Relaxed structures from a DFT study of an adlayer of Cp on Ir(211)

They can include metastable forms and reference structures, such as a clean host or a free molecule. Learned potentials proposed many of the starting structures, and made any amorphous part.

A slab (C15H15Ir72), relaxed in rev-vdW-DF2 with the first 36 atoms held:
102
Lattice="10.5678 0 0 -2.1136 10.3543 0 0 0 27.5" pbc="T T F"
Ir 9.511 0.863 6
Ir 7.397 2.589 6
Ir 5.284 4.314 6
Ir 3.17 6.04 6
Ir 1.057 7.766 6
Ir -1.057 9.492 6
Ir 3.523 0 6.788
Ir 1.409 1.726 6.788
Ir -0.705 3.451 6.788
Ir 7.75 5.177 6.788
Ir 5.636 6.903 6.788
Ir 3.523 8.629 6.788
Ir 5.988 0.863 7.575
Ir 3.875 2.589 7.575
Ir 1.761 4.314 7.575
Ir -0.352 6.04 7.575
Ir 8.102 7.766 7.575
Ir 5.988 9.492 7.575
Ir 0 0 8.363
Ir 8.454 1.726 8.363
Ir 6.341 3.451 8.363
Ir 4.227 5.177 8.363
Ir 2.114 6.903 8.363
Ir 0 8.629 8.363
Ir 2.466 0.863 9.151
Ir 0.352 2.589 9.151
Ir 8.806 4.314 9.151
Ir 6.693 6.04 9.151
Ir 4.579 7.766 9.151
Ir 2.466 9.492 9.151
Ir 7.045 0 9.938
Ir 4.932 1.726 9.938
Ir 2.818 3.451 9.938
Ir 0.705 5.177 9.938
Ir -1.409 6.903 9.938
Ir 7.045 8.629 9.938
Ir 9.497 0.844 10.71
Ir 7.385 2.567 10.714
Ir 5.261 4.296 10.717
Ir 3.155 6.022 10.72
Ir 1.045 7.745 10.713
Ir -1.073 9.473 10.717
Ir 5.625 6.896 11.449
Ir 1.389 1.717 11.484
Ir 9.864 3.429 11.474
Ir 7.738 5.16 11.457
Ir 3.522 8.62 11.456
Ir 1.399 10.347 11.451
Ir 5.993 0.87 12.279
Ir 3.886 2.594 12.326
Ir 1.762 4.319 12.275
Ir -0.345 6.05 12.301
Ir 8.103 7.773 12.277
Ir 6.003 9.486 12.334
Ir 0 0.007 13.089
Ir 8.46 1.735 13.094
Ir 6.335 3.469 13.096
Ir 4.219 5.197 13.139
Ir 2.123 6.911 13.135
Ir 0.01 8.634 13.102
Ir 8.764 4.311 13.747
Ir 2.477 0.827 13.755
Ir 6.651 6.011 13.75
Ir 4.57 7.747 13.773
Ir 2.429 9.46 13.75
Ir 0.314 2.543 13.9
Ir 0.624 5.124 14.539
Ir 9.109 6.881 14.543
Ir 4.891 10.342 14.548
Ir 4.903 1.702 14.642
Ir 2.764 3.4 14.553
Ir 7.008 8.597 14.651
C 0.432 2.704 16.078
H 6.841 3.347 16.178
H -1.481 10.171 16.186
C 7.254 1.121 16.337
C 6.428 2.344 16.272
C 0.016 4.115 16.345
C 8.628 9.191 16.297
C 1.902 2.696 16.38
C -1.169 7.937 16.369
H -0.184 1.905 16.515
C 6.338 0.015 16.584
H 8.301 1.179 16.638
C 2.347 4.046 16.64
C 1.169 4.93 16.639
C 8.43 6.874 16.584
C 7.096 7.529 16.648
C 4.982 0.617 16.654
C 5.101 2.046 16.734
H 9.566 4.344 16.656
H -0.121 7.924 16.674
C 7.279 8.954 16.729
H 2.39 1.8 16.766
H 4.097 0.053 16.947
H 6.189 7.008 16.952
H 3.268 4.335 17.147
H 8.627 5.955 17.137
H 4.458 9.45 17.125
H 4.398 2.743 17.176
H 1.154 5.883 17.17
H 6.608 9.674 17.186

A slab (C15H15Ir72), relaxed in rev-vdW-DF2 with the first 36 atoms held:
102
Lattice="10.5678 0 0 -2.1136 10.3543 0 0 0 27.5" pbc="T T F"
Ir 9.511 0.863 6
Ir 7.397 2.589 6
Ir 5.284 4.314 6
Ir 3.17 6.04 6
Ir 1.057 7.766 6
Ir -1.057 9.492 6
Ir 3.523 0 6.788
Ir 1.409 1.726 6.788
Ir -0.705 3.451 6.788
Ir 7.75 5.177 6.788
Ir 5.636 6.903 6.788
Ir 3.523 8.629 6.788
Ir 5.988 0.863 7.575
Ir 3.875 2.589 7.575
Ir 1.761 4.314 7.575
Ir -0.352 6.04 7.575
Ir 8.102 7.766 7.575
Ir 5.988 9.492 7.575
Ir 0 0 8.363
Ir 8.454 1.726 8.363
Ir 6.341 3.451 8.363
Ir 4.227 5.177 8.363
Ir 2.114 6.903 8.363
Ir 0 8.629 8.363
Ir 2.466 0.863 9.151
Ir 0.352 2.589 9.151
Ir 8.806 4.314 9.151
Ir 6.693 6.04 9.151
Ir 4.579 7.766 9.151
Ir 2.466 9.492 9.151
Ir 7.045 0 9.938
Ir 4.932 1.726 9.938
Ir 2.818 3.451 9.938
Ir 0.705 5.177 9.938
Ir -1.409 6.903 9.938
Ir 7.045 8.629 9.938
Ir 9.495 0.844 10.719
Ir 7.382 2.564 10.718
Ir 5.265 4.298 10.718
Ir 3.159 6.026 10.705
Ir 1.045 7.744 10.717
Ir -1.077 9.472 10.718
Ir 1.399 1.718 11.451
Ir 9.857 3.44 11.452
Ir 7.735 5.164 11.456
Ir 5.619 6.901 11.478
Ir 3.524 8.611 11.478
Ir 1.399 10.337 11.456
Ir 5.985 0.88 12.322
Ir 3.878 2.596 12.277
Ir 1.765 4.318 12.31
Ir -0.346 6.044 12.275
Ir 8.12 7.765 12.323
Ir 5.992 9.496 12.277
Ir 0.002 0.015 13.136
Ir 8.469 1.732 13.136
Ir 6.349 3.453 13.102
Ir 4.231 5.188 13.094
Ir 2.123 6.91 13.094
Ir 0 8.636 13.102
Ir 2.435 0.824 13.749
Ir 0.335 2.567 13.769
Ir 8.775 4.277 13.75
Ir 6.703 6.003 13.753
Ir 2.428 9.496 13.753
Ir 4.541 7.72 13.908
Ir 2.786 3.407 14.545
Ir 0.673 5.144 14.542
Ir 7.004 8.561 14.544
Ir 4.875 10.301 14.544
Ir 4.894 1.701 14.64
Ir 9.144 6.861 14.643
C 4.682 7.896 16.093
H 5.991 4.035 16.213
H 0.561 8.44 16.215
C 5.12 3.39 16.317
C 0.136 7.441 16.304
C 3.734 3.886 16.387
C 0.944 6.207 16.367
C 6.155 7.828 16.37
C 4.326 9.327 16.372
H 4.045 7.117 16.53
C 3.802 1.548 16.64
C 2.888 2.719 16.579
C 0.011 5.112 16.581
C 9.229 5.729 16.649
C 6.664 9.156 16.625
C 5.528 10.086 16.625
C 5.159 2.018 16.729
H 3.513 4.898 16.726
H 1.984 6.231 16.692
H 6.616 6.907 16.726
C -1.202 7.156 16.74
H 3.333 9.599 16.731
H 3.473 0.555 16.943
H 8.337 5.174 16.938
H 7.71 0.694 17.134
H 1.925 2.712 17.09
H 0.236 4.182 17.104
H 7.594 9.412 17.133
H 6.005 1.503 17.171
H 8.669 7.852 17.192

A slab (C20H20Ir72), relaxed in rev-vdW-DF2 with the first 36 atoms held:
112
Lattice="10.5678 0 0 -2.1136 10.3543 0 0 0 27.5" pbc="T T F"
Ir 9.511 0.863 6
Ir 7.397 2.589 6
Ir 5.284 4.314 6
Ir 3.17 6.04 6
Ir 1.057 7.766 6
Ir -1.057 9.492 6
Ir 3.523 0 6.788
Ir 1.409 1.726 6.788
Ir -0.705 3.451 6.788
Ir 7.75 5.177 6.788
Ir 5.636 6.903 6.788
Ir 3.523 8.629 6.788
Ir 5.988 0.863 7.575
Ir 3.875 2.589 7.575
Ir 1.761 4.314 7.575
Ir -0.352 6.04 7.575
Ir 8.102 7.766 7.575
Ir 5.988 9.492 7.575
Ir 0 0 8.363
Ir 8.454 1.726 8.363
Ir 6.341 3.451 8.363
Ir 4.227 5.177 8.363
Ir 2.114 6.903 8.363
Ir 0 8.629 8.363
Ir 2.466 0.863 9.151
Ir 0.352 2.589 9.151
Ir 8.806 4.314 9.151
Ir 6.693 6.04 9.151
Ir 4.579 7.766 9.151
Ir 2.466 9.492 9.151
Ir 7.045 0 9.938
Ir 4.932 1.726 9.938
Ir 2.818 3.451 9.938
Ir 0.705 5.177 9.938
Ir -1.409 6.903 9.938
Ir 7.045 8.629 9.938
Ir 9.497 0.849 10.698
Ir 7.395 2.577 10.696
Ir 5.267 4.295 10.704
Ir 3.151 6.027 10.72
Ir 1.05 7.752 10.74
Ir -1.067 9.476 10.722
Ir 5.619 6.892 11.449
Ir 1.387 1.72 11.464
Ir 9.858 3.436 11.474
Ir 7.739 5.159 11.45
Ir 3.502 8.614 11.474
Ir 1.389 10.33 11.462
Ir 5.993 0.867 12.311
Ir 3.876 2.591 12.29
Ir 1.76 4.315 12.326
Ir -0.332 6.027 12.28
Ir 8.109 7.783 12.277
Ir 5.99 9.498 12.272
Ir 8.451 1.704 13.049
Ir 10.562 0.01 13.094
Ir 6.332 3.461 13.056
Ir 4.226 5.197 13.085
Ir 2.127 6.914 13.314
Ir -0.013 8.646 13.288
Ir 2.421 0.894 13.743
Ir 8.731 4.27 13.815
Ir 6.683 6.013 13.761
Ir 4.619 7.714 13.765
Ir 2.476 9.531 13.785
Ir 0.303 2.576 13.888
Ir 9.096 6.789 14.52
Ir 4.932 1.724 14.59
Ir 2.809 3.428 14.594
Ir 0.617 5.121 14.633
Ir 7.053 8.587 14.561
Ir 4.959 10.319 14.581
C 2.081 7.296 15.491
C 0.275 8.814 15.468
H 7.817 2.551 15.593
C 1.777 8.765 15.568
C 8.582 3.311 15.747
C -0.543 2.867 15.847
H -0.217 9.735 15.82
H 3.058 6.967 15.859
C -0.258 7.539 16.049
C 0.922 6.598 16.109
H -0.364 1.885 16.325
H 5.487 4.749 16.291
C 4.85 3.879 16.449
C 8.131 0.133 16.49
C 0.088 4.045 16.528
H 2.199 9.262 16.456
C 7.206 9.601 16.466
C 4.128 1.676 16.606
C 5.306 2.521 16.568
C 2.941 2.567 16.604
C 3.427 3.937 16.593
C 6.74 8.247 16.711
C 5.313 8.278 16.748
C 4.853 9.646 16.67
H 8.212 9.955 16.697
C 8.377 4.322 16.785
H 8.198 1.156 16.855
H 6.299 2.254 16.923
H 2.896 4.829 16.923
H 4.685 7.412 16.947
H 1.989 2.239 17.019
H 7.342 7.405 17.047
H -0.872 7.633 16.959
H 4.092 0.693 17.073
H 1.023 3.912 17.07
H 7.407 4.711 17.089
H 1.126 6.157 17.094
H 3.917 9.975 17.117
C 9.585 4.731 17.257
H -0.823 5.505 18.008

A slab (C20H20Ir72), relaxed in rev-vdW-DF2 with the first 36 atoms held:
112
Lattice="10.5678 0 0 -2.1136 10.3543 0 0 0 27.5" pbc="T T F"
Ir 9.511 0.863 6
Ir 7.397 2.589 6
Ir 5.284 4.314 6
Ir 3.17 6.04 6
Ir 1.057 7.766 6
Ir -1.057 9.492 6
Ir 3.523 0 6.788
Ir 1.409 1.726 6.788
Ir -0.705 3.451 6.788
Ir 7.75 5.177 6.788
Ir 5.636 6.903 6.788
Ir 3.523 8.629 6.788
Ir 5.988 0.863 7.575
Ir 3.875 2.589 7.575
Ir 1.761 4.314 7.575
Ir -0.352 6.04 7.575
Ir 8.102 7.766 7.575
Ir 5.988 9.492 7.575
Ir 0 0 8.363
Ir 8.454 1.726 8.363
Ir 6.341 3.451 8.363
Ir 4.227 5.177 8.363
Ir 2.114 6.903 8.363
Ir 0 8.629 8.363
Ir 2.466 0.863 9.151
Ir 0.352 2.589 9.151
Ir 8.806 4.314 9.151
Ir 6.693 6.04 9.151
Ir 4.579 7.766 9.151
Ir 2.466 9.492 9.151
Ir 7.045 0 9.938
Ir 4.932 1.726 9.938
Ir 2.818 3.451 9.938
Ir 0.705 5.177 9.938
Ir -1.409 6.903 9.938
Ir 7.045 8.629 9.938
Ir 9.498 0.854 10.695
Ir 7.398 2.575 10.692
Ir 5.26 4.299 10.709
Ir 3.149 6.03 10.729
Ir 1.057 7.751 10.739
Ir -1.063 9.48 10.705
Ir 7.736 5.161 11.45
Ir 1.388 1.739 11.478
Ir -0.703 3.445 11.477
Ir 5.605 6.894 11.466
Ir 3.508 8.592 11.516
Ir 1.398 10.33 11.457
Ir 8.109 7.789 12.246
Ir 6.004 0.852 12.31
Ir 3.88 2.596 12.293
Ir -0.326 6.032 12.264
Ir 5.987 9.485 12.269
Ir 1.748 4.324 12.366
Ir 8.437 1.706 13.036
Ir 6.344 3.455 13.043
Ir 0.008 0.012 13.059
Ir 4.22 5.206 13.086
Ir -0.028 8.654 13.238
Ir 2.106 6.903 13.377
Ir 2.458 0.889 13.747
Ir 6.691 5.997 13.738
Ir 8.742 4.276 13.788
Ir 2.441 9.543 13.793
Ir 0.343 2.513 13.931
Ir 4.65 7.694 13.942
Ir 9.081 6.805 14.471
Ir 7.099 8.592 14.509
Ir 4.973 1.738 14.593
Ir 2.882 3.451 14.612
Ir 4.912 10.284 14.573
Ir 0.583 5.097 14.761
C 0.13 8.883 15.418
C 1.922 7.356 15.544
H 8.983 1.332 15.594
C 1.623 8.831 15.555
C 9.499 2.282 15.662
H -0.372 9.815 15.73
C 8.769 3.566 15.786
H 2.865 7.035 15.969
C -0.422 7.634 16.036
C 0.272 2.429 16.11
H 5.948 4.684 16.144
C 0.748 6.689 16.149
C 4.999 7.846 16.149
H 7.752 3.553 16.174
C 5.237 3.883 16.352
C -0.827 4.485 16.408
C 6.476 7.855 16.39
C 4.58 9.261 16.429
H 0.859 1.595 16.49
C 5.566 2.509 16.549
C 3.816 4.069 16.479
H 1.979 9.364 16.45
C 0.437 3.836 16.566
C 6.932 9.21 16.593
C 5.741 10.077 16.637
C 4.327 1.77 16.665
C 3.227 2.758 16.674
H 4.455 7.037 16.651
H 7.003 6.97 16.75
H 6.551 2.137 16.813
H 3.369 5.02 16.775
H -1.065 7.761 16.922
H 3.628 9.492 16.895
H 9.413 5.339 16.998
H 7.881 9.489 17.057
H 7.846 0.652 17.21
H 4.237 0.805 17.164
H 0.915 6.264 17.151
H 2.346 2.57 17.276
H 1.16 4.134 17.325

A slab (C20H20Ir72), relaxed in rev-vdW-DF2 with the first 36 atoms held:
112
Lattice="10.5678 0 0 -2.1136 10.3543 0 0 0 27.5" pbc="T T F"
Ir 9.511 0.863 6
Ir 7.397 2.589 6
Ir 5.284 4.314 6
Ir 3.17 6.04 6
Ir 1.057 7.766 6
Ir -1.057 9.492 6
Ir 3.523 0 6.788
Ir 1.409 1.726 6.788
Ir -0.705 3.451 6.788
Ir 7.75 5.177 6.788
Ir 5.636 6.903 6.788
Ir 3.523 8.629 6.788
Ir 5.988 0.863 7.575
Ir 3.875 2.589 7.575
Ir 1.761 4.314 7.575
Ir -0.352 6.04 7.575
Ir 8.102 7.766 7.575
Ir 5.988 9.492 7.575
Ir 0 0 8.363
Ir 8.454 1.726 8.363
Ir 6.341 3.451 8.363
Ir 4.227 5.177 8.363
Ir 2.114 6.903 8.363
Ir 0 8.629 8.363
Ir 2.466 0.863 9.151
Ir 0.352 2.589 9.151
Ir 8.806 4.314 9.151
Ir 6.693 6.04 9.151
Ir 4.579 7.766 9.151
Ir 2.466 9.492 9.151
Ir 7.045 0 9.938
Ir 4.932 1.726 9.938
Ir 2.818 3.451 9.938
Ir 0.705 5.177 9.938
Ir -1.409 6.903 9.938
Ir 7.045 8.629 9.938
Ir 9.494 0.854 10.696
Ir 7.398 2.58 10.689
Ir 5.261 4.299 10.706
Ir 3.155 6.032 10.722
Ir 1.053 7.746 10.744
Ir -1.063 9.481 10.706
Ir 1.398 1.728 11.453
Ir -0.701 3.446 11.483
Ir 7.752 5.153 11.473
Ir 5.609 6.893 11.466
Ir 3.508 8.59 11.512
Ir 1.397 10.327 11.46
Ir 8.108 7.79 12.243
Ir 5.99 0.854 12.306
Ir 3.874 2.602 12.292
Ir -0.337 6.036 12.267
Ir 5.985 9.493 12.265
Ir 1.745 4.338 12.359
Ir 8.449 1.695 13.028
Ir 6.32 3.456 13.041
Ir 0.006 0.026 13.066
Ir 4.215 5.213 13.084
Ir -0.028 8.657 13.256
Ir 2.108 6.895 13.378
Ir 2.434 0.897 13.739
Ir 6.679 6.014 13.741
Ir 0.362 2.554 13.831
Ir 2.45 9.538 13.787
Ir 8.683 4.229 13.897
Ir 4.652 7.707 13.956
Ir 9.082 6.821 14.476
Ir 7.105 8.609 14.504
Ir 4.946 1.744 14.574
Ir 2.821 3.436 14.627
Ir 4.917 10.302 14.565
Ir 0.54 5.11 14.776
C 0.175 8.889 15.432
H 8.017 2.013 15.536
C 1.972 7.364 15.529
C 8.761 2.802 15.636
C 1.669 8.836 15.561
C -0.366 2.499 15.846
H -0.324 9.818 15.754
H 2.918 7.036 15.942
C 8.459 4.141 16.035
C -0.371 7.632 16.032
C 0.812 6.691 16.143
H 5.368 4.915 16.244
C 5.019 7.91 16.178
H -0.115 1.524 16.283
C 4.806 3.995 16.412
H 7.484 4.489 16.374
C 6.497 7.903 16.401
C 4.621 9.335 16.444
C 5.37 2.67 16.486
C 0.176 3.739 16.479
H 2.038 9.363 16.451
C 4.264 1.738 16.616
C 3.02 2.543 16.647
C 3.398 3.945 16.641
C -0.862 4.709 16.553
C 6.974 9.256 16.574
C 5.799 10.14 16.611
H 4.465 7.116 16.696
H 6.397 2.48 16.79
H 7.02 7.018 16.77
H -1.016 7.751 16.919
H 3.683 9.582 16.932
H 2.812 4.796 16.987
H 7.933 9.528 17.022
H 7.927 0.737 17.147
H 4.331 0.782 17.134
H 2.103 2.136 17.067
H 1.01 6.28 17.148
H 1 3.74 17.187
H -0.875 5.529 17.266

A slab (C20H20Ir72), relaxed in rev-vdW-DF2 with the first 36 atoms held:
112
Lattice="10.5678 0 0 -2.1136 10.3543 0 0 0 27.5" pbc="T T F"
Ir 9.511 0.863 6
Ir 7.397 2.589 6
Ir 5.284 4.314 6
Ir 3.17 6.04 6
Ir 1.057 7.766 6
Ir -1.057 9.492 6
Ir 3.523 0 6.788
Ir 1.409 1.726 6.788
Ir -0.705 3.451 6.788
Ir 7.75 5.177 6.788
Ir 5.636 6.903 6.788
Ir 3.523 8.629 6.788
Ir 5.988 0.863 7.575
Ir 3.875 2.589 7.575
Ir 1.761 4.314 7.575
Ir -0.352 6.04 7.575
Ir 8.102 7.766 7.575
Ir 5.988 9.492 7.575
Ir 0 0 8.363
Ir 8.454 1.726 8.363
Ir 6.341 3.451 8.363
Ir 4.227 5.177 8.363
Ir 2.114 6.903 8.363
Ir 0 8.629 8.363
Ir 2.466 0.863 9.151
Ir 0.352 2.589 9.151
Ir 8.806 4.314 9.151
Ir 6.693 6.04 9.151
Ir 4.579 7.766 9.151
Ir 2.466 9.492 9.151
Ir 7.045 0 9.938
Ir 4.932 1.726 9.938
Ir 2.818 3.451 9.938
Ir 0.705 5.177 9.938
Ir -1.409 6.903 9.938
Ir 7.045 8.629 9.938
Ir 9.497 0.853 10.691
Ir 7.394 2.577 10.691
Ir 5.262 4.299 10.704
Ir 3.157 6.036 10.718
Ir 1.056 7.752 10.741
Ir -1.062 9.477 10.701
Ir 1.394 1.734 11.473
Ir 9.859 3.444 11.494
Ir 7.753 5.145 11.488
Ir 5.613 6.894 11.466
Ir 3.508 8.598 11.514
Ir 1.401 10.331 11.459
Ir 8.107 7.783 12.242
Ir 5.982 0.862 12.341
Ir 3.878 2.597 12.275
Ir 1.753 4.333 12.325
Ir -0.326 6.036 12.258
Ir 5.985 9.489 12.275
Ir 0.013 0.001 13.039
Ir 8.428 1.694 13.011
Ir 6.327 3.451 13.034
Ir 4.224 5.211 13.074
Ir -0.036 8.653 13.255
Ir 2.113 6.916 13.355
Ir 2.454 0.89 13.743
Ir 6.68 5.99 13.749
Ir 2.426 9.538 13.801
Ir 0.352 2.507 13.905
Ir 4.644 7.696 13.937
Ir 8.711 4.22 13.969
Ir 9.078 6.783 14.464
Ir 7.092 8.572 14.511
Ir 2.875 3.497 14.561
Ir 0.618 5.104 14.641
Ir 4.905 10.277 14.578
Ir 4.942 1.76 14.672
C 0.118 8.868 15.432
C 1.896 7.325 15.525
H 9.523 0.867 15.62
C 9.661 1.937 15.619
C 1.612 8.804 15.563
C 8.54 2.893 15.686
H 7.526 2.525 15.782
H -0.381 9.799 15.751
H 6.298 4.062 16.01
H 2.827 6.983 15.958
C -0.443 7.612 16.029
C 0.265 2.574 16.087
C 0.708 6.649 16.109
C 4.953 7.847 16.142
C 5.398 3.474 16.163
C 4.066 4.101 16.235
C 9.059 4.135 16.174
C -0.035 4.001 16.382
C 6.43 7.815 16.378
C 4.569 9.271 16.431
H 1.072 2.012 16.542
H 3.948 5.16 16.461
H 1.984 9.321 16.463
C 3.144 3.068 16.647
C 6.92 9.152 16.602
C 5.753 10.053 16.635
C 5.335 2.149 16.728
H 8.47 4.89 16.698
H 6.931 6.911 16.727
H 4.39 7.061 16.659
C 3.938 1.818 16.752
H -1.09 7.714 16.915
H 3.623 9.524 16.903
H 3.538 0.881 17.14
H 0.873 6.207 17.099
H 7.869 9.399 17.085
H 7.898 0.646 17.176
H 6.143 1.584 17.186
H 2.3 3.263 17.305
H 0.375 4.409 17.312

A slab (C25H25Ir72), relaxed in rev-vdW-DF2 with the first 36 atoms held:
122
Lattice="10.5678 0 0 -2.1136 10.3543 0 0 0 27.5" pbc="T T F"
Ir 9.511 0.863 6
Ir 7.397 2.589 6
Ir 5.284 4.314 6
Ir 3.17 6.04 6
Ir 1.057 7.766 6
Ir -1.057 9.492 6
Ir 3.523 0 6.788
Ir 1.409 1.726 6.788
Ir -0.705 3.451 6.788
Ir 7.75 5.177 6.788
Ir 5.636 6.903 6.788
Ir 3.523 8.629 6.788
Ir 5.988 0.863 7.575
Ir 3.875 2.589 7.575
Ir 1.761 4.314 7.575
Ir -0.352 6.04 7.575
Ir 8.102 7.766 7.575
Ir 5.988 9.492 7.575
Ir 0 0 8.363
Ir 8.454 1.726 8.363
Ir 6.341 3.451 8.363
Ir 4.227 5.177 8.363
Ir 2.114 6.903 8.363
Ir 0 8.629 8.363
Ir 2.466 0.863 9.151
Ir 0.352 2.589 9.151
Ir 8.806 4.314 9.151
Ir 6.693 6.04 9.151
Ir 4.579 7.766 9.151
Ir 2.466 9.492 9.151
Ir 7.045 0 9.938
Ir 4.932 1.726 9.938
Ir 2.818 3.451 9.938
Ir 0.705 5.177 9.938
Ir -1.409 6.903 9.938
Ir 7.045 8.629 9.938
Ir 9.506 0.843 10.714
Ir 7.374 2.571 10.713
Ir 5.271 4.299 10.743
Ir 3.169 6.019 10.715
Ir 1.041 7.745 10.694
Ir -1.067 9.49 10.705
Ir 5.626 6.874 11.444
Ir 3.506 8.62 11.444
Ir 1.4 10.339 11.442
Ir 1.398 1.714 11.484
Ir 9.852 3.42 11.466
Ir 7.722 5.159 11.454
Ir 5.984 0.884 12.33
Ir 3.899 2.581 12.323
Ir 1.769 4.317 12.308
Ir -0.345 6.043 12.265
Ir 8.104 7.787 12.296
Ir 5.995 9.504 12.283
Ir 8.411 1.749 13.05
Ir 2.134 6.904 13.084
Ir 0.018 8.618 13.067
Ir -2.081 10.338 13.211
Ir 6.33 3.442 13.324
Ir 4.199 5.17 13.295
Ir 8.797 4.312 13.747
Ir 4.548 7.783 13.734
Ir 2.449 9.443 13.741
Ir 2.509 0.809 13.768
Ir 6.698 6.049 13.765
Ir 0.235 2.653 13.869
Ir 9.145 6.873 14.535
Ir 2.731 3.308 14.598
Ir 0.712 5.261 14.572
Ir 6.945 8.543 14.568
Ir 4.926 10.274 14.558
Ir 4.864 1.581 14.75
C 0.382 0.231 15.348
C 6.351 3.848 15.483
C 4.508 5.332 15.482
H 9.024 1.357 15.646
C 10.108 1.407 15.577
C 6.016 5.311 15.558
C 1.773 0.664 15.707
H 4.008 6.248 15.831
H 8.537 9.63 15.801
H 7.342 3.555 15.862
C 0.314 2.475 16.071
C 5.213 3.144 16.131
C 4.021 4.063 16.101
C 1.731 2.099 16.178
H 2.574 8.776 16.195
C 0.901 6.617 16.255
H 1.896 7.051 16.279
C -0.342 7.435 16.266
H 0.255 10.325 16.299
H 6.449 5.816 16.44
H -0.308 8.514 16.39
H -0.138 3.301 16.589
C 5.373 9.667 16.694
C 4.638 0.598 16.802
C 9.185 6.578 16.815
H 6.19 7.604 16.845
C 6.462 8.663 16.767
H 4.351 9.277 16.774
H 5.716 0.776 16.868
C 0.584 5.35 16.863
C 2.243 9.511 16.929
H 3.467 4.164 17.047
H 2.248 2.325 17.114
H 5.469 2.747 17.118
C -0.804 5.338 17.175
H 8.209 6.891 17.165
H 1.322 4.655 17.258
C 7.889 0.403 17.534
H 9.209 4.511 17.62
H 7.332 1.326 17.699
C 7.433 9.208 17.68
C 4 1.174 18.015
H 8.349 8.722 18.013
C 9.139 0.122 18.099
C 1.55 9.267 18.086
H 4.038 2.217 18.32
H 1.224 8.293 18.452
C 3.452 0.169 18.764
H 9.708 0.785 18.75
H 2.965 0.287 19.732

A slab (C25H25Ir72), relaxed in rev-vdW-DF2 with the first 36 atoms held:
122
Lattice="10.5678 0 0 -2.1136 10.3543 0 0 0 27.5" pbc="T T F"
Ir 9.511 0.863 6
Ir 7.397 2.589 6
Ir 5.284 4.314 6
Ir 3.17 6.04 6
Ir 1.057 7.766 6
Ir -1.057 9.492 6
Ir 3.523 0 6.788
Ir 1.409 1.726 6.788
Ir -0.705 3.451 6.788
Ir 7.75 5.177 6.788
Ir 5.636 6.903 6.788
Ir 3.523 8.629 6.788
Ir 5.988 0.863 7.575
Ir 3.875 2.589 7.575
Ir 1.761 4.314 7.575
Ir -0.352 6.04 7.575
Ir 8.102 7.766 7.575
Ir 5.988 9.492 7.575
Ir 0 0 8.363
Ir 8.454 1.726 8.363
Ir 6.341 3.451 8.363
Ir 4.227 5.177 8.363
Ir 2.114 6.903 8.363
Ir 0 8.629 8.363
Ir 2.466 0.863 9.151
Ir 0.352 2.589 9.151
Ir 8.806 4.314 9.151
Ir 6.693 6.04 9.151
Ir 4.579 7.766 9.151
Ir 2.466 9.492 9.151
Ir 7.045 0 9.938
Ir 4.932 1.726 9.938
Ir 2.818 3.451 9.938
Ir 0.705 5.177 9.938
Ir -1.409 6.903 9.938
Ir 7.045 8.629 9.938
Ir 9.505 0.868 10.695
Ir 7.389 2.573 10.7
Ir 5.271 4.312 10.7
Ir 3.156 6.034 10.736
Ir 1.035 7.759 10.738
Ir -1.07 9.468 10.714
Ir 5.62 6.882 11.449
Ir 3.505 8.613 11.445
Ir 1.397 1.696 11.474
Ir 9.839 3.442 11.508
Ir 7.736 5.146 11.461
Ir 1.384 10.342 11.471
Ir 6.007 0.862 12.288
Ir 3.907 2.614 12.273
Ir 1.741 4.326 12.277
Ir -0.345 6.051 12.298
Ir 8.127 7.747 12.312
Ir 5.999 9.487 12.266
Ir 8.452 1.711 13.062
Ir 6.321 3.457 13.06
Ir -2.106 10.351 13.065
Ir 4.216 5.196 13.286
Ir 2.073 6.932 13.253
Ir -0.023 8.65 13.347
Ir 6.677 6.028 13.71
Ir 0.357 2.499 13.839
Ir 4.563 7.793 13.754
Ir 2.516 9.52 13.754
Ir 2.63 0.91 13.874
Ir 8.722 4.215 13.914
Ir 2.784 3.436 14.528
Ir 5.036 1.778 14.615
Ir 0.636 5.04 14.612
Ir 6.938 8.523 14.587
Ir 4.944 10.341 14.551
Ir 9.04 6.759 14.652
C -1.907 10.195 15.144
C -0.666 9.353 15.328
C 4.229 5.594 15.478
C 2.35 7.03 15.45
C 3.849 7.048 15.533
C 0.464 1.27 15.607
H 7.79 9.836 15.749
H 1.825 7.921 15.817
C 0.347 10.305 15.802
H 5.224 5.332 15.851
C 1.89 1.246 15.982
C 8.971 3.64 15.99
H 6.799 4.039 15.955
C 7.804 4.446 15.951
H -0.798 8.457 15.977
H 8.912 2.563 16.101
C 3.092 4.821 16.055
C 1.929 5.757 16.09
H 1.268 10 16.284
H -0.209 1.647 16.384
C -0.431 4.474 16.404
C 8.154 5.81 16.393
H 4.198 7.586 16.428
H 6.513 1.809 16.584
H 2.362 1.996 16.626
H 4.465 9.671 16.613
C -1.003 5.826 16.65
C 5.558 9.74 16.741
C 5.436 1.892 16.801
H 5.923 7.533 16.783
C 6.391 8.519 16.775
H 7.43 6.429 16.908
H 3.288 4.228 16.959
H 0.26 4.05 17.143
H 1.435 5.85 17.065
H -0.514 6.554 17.299
H 2.848 10.075 17.344
H 5.462 4.087 17.429
C 8.275 0.323 17.613
C 4.871 0.776 17.59
C 5.123 3.075 17.629
C 7.451 8.796 17.717
H 7.907 1.323 17.834
H 8.231 8.098 18.015
C 7.316 10.098 18.186
C 4.232 1.261 18.696
C 4.403 2.697 18.73
H 10.103 0.241 18.884
H 3.71 0.668 19.447
H 4.045 3.358 19.52
